Relaxed surfaces of Ba2Ta5O9 (P4/mmm)

Miller indices refer to the conventional cell with roughly a = 4.2 Å, c = 12.2 Å. A slab's termination, or an adsorbate's site, needn't be the most stable one. Unless it was free, the lattice is the bulk crystal's, which may come from another functional.

A (001) slab (4 Ba, 18 O and 10 Ta atoms), relaxed in r2SCAN with the first 16 atoms held:
32
Lattice="4.1707 0 0 0 8.3414 0 0 0 28.0054" pbc="T T F"
O 2.085 2.085 11.93
O 2.085 6.256 11.93
Ba 0 0 12.024
Ba 0 4.171 12.024
O 2.085 0 13.939
O 0 2.085 13.939
O 2.085 4.171 13.939
O 0 6.256 13.939
Ta 2.085 2.085 14.093
Ta 2.085 6.256 14.093
O 0 0 16.065
Ta 2.085 0 16.065
Ta 0 2.085 16.065
O 0 4.171 16.065
Ta 2.085 4.171 16.065
Ta 0 6.256 16.065
Ba 0 0 7.969
O 2.085 1.731 8.08
O 2.085 6.61 8.08
Ta 2.085 2.135 9.864
Ta 2.085 6.206 9.864
O 0 2.055 10.005
O 2.085 4.171 9.98
O 0 6.287 10.005
O 2.085 0 10.136
Ta 2.085 2.022 18.088
Ta 2.085 6.319 18.088
O 2.085 0 18.182
O 0 2.141 18.185
O 2.085 4.171 18.172
O 0 6.2 18.185
Ba 0 4.171 19.964

A (001) slab (2 Ba, 9 O and 5 Ta atoms), relaxed in r2SCAN with the first 5 atoms held:
16
Lattice="4.1707 0 0 0 4.1707 0 0 0 26.0903" pbc="T T F"
O 2.085 2.085 11.93
Ba 0 0 12.024
O 2.085 0 13.939
O 0 2.085 13.939
Ta 2.085 2.085 14.093
Ba 0 0 8.008
O 2.085 2.085 8.006
O 2.085 0 9.929
O 0 2.085 9.929
Ta 2.085 2.085 9.942
O 0 0 16.034
Ta 2.085 0 16.093
Ta 0 2.085 16.093
Ta 2.085 2.085 18.027
O 2.085 0 18.16
O 0 2.085 18.16

A (100) slab (6 Ba, 27 O and 15 Ta atoms), relaxed in r2SCAN with the first 16 atoms held:
48
Lattice="4.1707 0 0 0 12.2054 0 0 0 26.2267" pbc="T T F"
O 0 0 12.071
Ta 2.085 0 12.071
O 2.085 1.968 12.071
O 0 3.977 12.071
Ta 2.085 4.131 12.071
Ta 0 6.103 12.071
Ta 2.085 8.074 12.071
O 0 8.228 12.071
O 2.085 10.238 12.071
O 2.085 0 14.156
Ba 0 2.062 14.156
O 2.085 3.977 14.156
O 0 6.103 14.156
Ta 2.085 6.103 14.156
O 2.085 8.228 14.156
Ba 0 10.143 14.156
O 0 4.013 7.715
O 0 8.193 7.715
Ta 2.085 4.132 7.925
Ta 0 6.103 7.932
Ta 2.085 8.074 7.925
O 2.085 1.948 7.971
O 2.085 10.258 7.971
O 0 0 8.088
Ta 2.085 0 8.13
Ba 0 2.112 9.914
O 2.085 3.98 9.939
Ta 2.085 6.103 9.884
O 2.085 8.225 9.939
Ba 0 10.094 9.914
O 2.085 0 10.037
O 0 6.103 9.954
O 0 0 16.239
O 2.085 1.98 16.248
O 0 3.974 16.226
O 0 8.231 16.226
O 2.085 10.226 16.248
Ta 2.085 0 16.299
Ta 2.085 4.155 16.283
Ta 0 6.103 16.304
Ta 2.085 8.051 16.283
O 2.085 0 18.199
Ba 0 2.202 18.273
O 2.085 3.981 18.315
Ta 2.085 6.103 18.252
O 2.085 8.224 18.315
Ba 0 10.004 18.273
O 0 6.103 18.402

A (101) slab (6 Ba, 27 O and 15 Ta atoms), relaxed in r2SCAN with the first 19 atoms held:
48
Lattice="4.1707 0 0 0 12.8983 0 0 0 27.6604" pbc="T T F"
Ba 0 0.603 11.847
Ta 2.085 6.966 11.817
O 0 7.112 11.867
O 2.085 2.415 12.466
O 2.085 9.013 12.517
O 0 4.426 13.153
Ta 2.085 4.426 13.153
O 0 10.875 13.153
Ta 2.085 10.875 13.153
O 2.085 6.438 13.84
O 2.085 12.737 13.789
O 0 1.741 14.439
Ta 2.085 1.886 14.489
Ba 0 8.25 14.46
Ta 0 3.752 15.126
O 2.085 10.201 15.126
Ta 2.085 5.617 15.764
O 0 5.763 15.814
Ba 0 12.152 15.793
Ba 0 2.238 7.989
O 2.085 3.816 8.505
O 2.085 10.559 8.562
O 0 5.811 9.155
Ta 2.085 5.753 9.302
Ta 2.085 12.166 9.407
O 0 12.323 9.375
O 2.085 1.287 9.528
O 2.085 7.704 9.905
Ba 0 9.313 9.939
O 0 3.081 10.494
Ta 2.085 3.276 10.484
Ta 0 5.122 11.14
O 2.085 11.648 11.248
O 2.085 1.07 16.436
O 2.085 7.657 16.355
O 0 9.521 16.992
O 0 3.03 17.101
Ta 2.085 3.044 17.174
Ta 2.085 9.567 17.163
O 2.085 11.452 17.625
O 2.085 5.083 17.897
Ta 2.085 0.502 18.359
Ba 0 7.155 18.449
O 0 0.317 18.489
O 2.085 8.716 18.802
Ta 0 2.333 18.987
Ta 2.085 4.13 19.64
O 0 4.169 19.973

A (201) slab (10 Ba, 45 O and 25 Ta atoms), relaxed in r2SCAN with the first 32 atoms held:
80
Lattice="4.1707 0 0 0 24.7644 0 0 0 26.4092" pbc="T T F"
Ta 0 4.962 11.315
O 0 17.344 11.315
Ta 2.085 17.344 11.315
Ta 2.085 6.905 11.647
O 0 7.057 11.673
O 2.085 19.439 11.673
O 2.085 9.038 12.011
Ba 0 21.327 11.995
O 0 10.977 12.343
Ta 2.085 10.977 12.343
O 2.085 23.36 12.343
Ba 0 0.628 12.69
O 2.085 12.917 12.674
O 2.085 2.516 13.012
O 0 14.898 13.012
Ta 2.085 15.05 13.038
O 0 4.611 13.37
Ta 2.085 4.611 13.37
Ta 0 16.993 13.37
O 2.085 6.706 13.728
Ta 2.085 18.936 13.702
O 0 19.088 13.728
Ba 0 8.594 14.051
O 2.085 21.069 14.067
O 2.085 10.626 14.398
O 0 23.008 14.398
Ta 2.085 23.008 14.398
O 2.085 0.184 14.729
Ba 0 12.659 14.745
O 0 2.164 15.068
Ta 2.085 2.316 15.094
O 2.085 14.547 15.068
O 2.085 10.008 7.863
Ta 2.085 11.73 8.504
O 0 11.763 8.496
O 2.085 13.725 8.603
Ba 0 1.444 8.705
O 0 15.7 8.759
O 2.085 3.191 8.93
Ta 2.085 15.771 8.979
O 0 5.285 9.229
Ba 0 8.937 9.302
Ta 0 17.698 9.348
Ta 2.085 5.25 9.375
O 0 19.781 9.478
O 2.085 7.279 9.637
Ta 2.085 19.605 9.662
O 2.085 21.714 10.029
O 0 23.711 10.332
O 2.085 11.413 10.368
Ta 2.085 23.594 10.353
O 2.085 0.857 10.533
Ba 0 13.404 10.62
O 2.085 15.27 10.923
O 0 2.834 11.006
Ta 2.085 3.005 10.956
O 0 16.612 15.418
Ta 0 4.248 15.485
Ta 2.085 16.617 15.485
Ta 2.085 6.208 15.796
O 0 6.348 15.755
O 2.085 18.741 15.856
O 2.085 8.311 16.02
Ba 0 20.75 16.175
O 2.085 22.711 16.309
O 0 10.229 16.37
Ta 2.085 10.301 16.551
O 2.085 12.247 16.69
Ba 0 0.068 16.765
O 2.085 1.807 17.076
Ta 2.085 14.295 17.057
O 0 14.151 17.211
Ta 2.085 3.918 17.386
Ta 0 16.222 17.39
O 0 3.871 17.531
O 2.085 5.965 17.793
Ta 2.085 18.16 17.763
O 0 18.209 18.033
Ba 0 7.967 18.078
O 2.085 9.685 18.284
